Relaxed crystal structures

LiSc(CO3)2 (R-3), relaxed in HSE06:
{"group": "R-3", "cell": {"a": 4.728, "c": 15.467}, "sites": [["Li", "3a", 0, 0, 0], ["Sc", "3b", 0, 0, 0.5], ["C", "6c", 0, 0, 0.2474], ["O", "18f", 0.0117, 0.276, 0.2472]]}

CO2 (I-42d), relaxed in HSE06:
{"group": "I-42d", "cell": {"a": 3.91, "c": 5.923}, "sites": [["C", "4a", 0, 0, 0], ["O", "8d", 0.1635, 0.25, 0.125]]}

KCO2F (Cm), relaxed in HSE06:
{"group": "Cm", "cell": {"a": 7.201, "b": 5.708, "c": 4.153, "beta": 107.71}, "sites": [["K", "2a", 0, 0, 0], ["C", "2a", 0.4362, 0, 0.5213], ["F", "2a", 0.59, 0, 0.8291], ["O", "4b", 0.3825, 0.197, 0.4197]]}

CaBe(CO3)2 (P-4), relaxed in HSE06:
{"group": "P-4", "cell": {"a": 4.669, "c": 6.445}, "sites": [["Be", "1a", 0, 0, 0], ["Ca", "1b", 0, 0, 0.5], ["C", "2g", 0, 0.5, 0.2493], ["O", "2g", 0, 0.5, 0.4468], ["O", "4h", 0.0516, 0.2651, 0.156]]}

LiBC2O6 (C2), relaxed in HSE06:
{"group": "C2", "cell": {"a": 6.102, "b": 5.678, "c": 6.334, "beta": 93.18}, "sites": [["B", "2a", 0, 0, 0], ["Li", "2b", 0, 0.9251, 0.5], ["C", "4c", 0.7221, 0.2084, 0.2126], ["O", "4c", 0.8132, 0.1543, 0.039], ["O", "4c", 0.5595, 0.3617, 0.1889], ["O", "4c", 0.767, 0.1339, 0.3899]]}

NaBC2O6 (C2), relaxed in HSE06:
{"group": "C2", "cell": {"a": 6.283, "b": 5.535, "c": 7.135, "beta": 93.68}, "sites": [["B", "2a", 0, 0, 0], ["Na", "2b", 0, 0.8617, 0.5], ["C", "4c", 0.7218, 0.2031, 0.188], ["O", "4c", 0.8207, 0.1609, 0.0374], ["O", "4c", 0.5621, 0.3574, 0.1661], ["O", "4c", 0.7599, 0.117, 0.3442]]}

Al(CO3)F (P-6), relaxed in r2SCAN:
{"group": "P-6", "cell": {"a": 4.865, "c": 3.633}, "sites": [["Al", "1a", 0, 0, 0], ["F", "1b", 0, 0, 0.5], ["C", "1c", "1/3", "2/3", 0], ["O", "3j", 0.3263, 0.4009, 0]]}

Al(CO3)F (P-62c), relaxed in r2SCAN:
{"group": "P-62c", "cell": {"a": 4.853, "c": 7.258}, "sites": [["Al", "2b", 0, 0, 0.25], ["C", "2c", "1/3", "2/3", 0.25], ["O", "6h", 0.0727, 0.4013, 0.25], ["F", "2a", 0, 0, 0]]}

Al(CO3)F (P-62c), relaxed in HSE06:
{"group": "P-62c", "cell": {"a": 4.882, "c": 7.287}, "sites": [["Al", "2b", 0, 0, 0.25], ["C", "2c", "1/3", "2/3", 0.25], ["O", "6h", 0.0794, 0.4006, 0.25], ["F", "2a", 0, 0, 0]]}
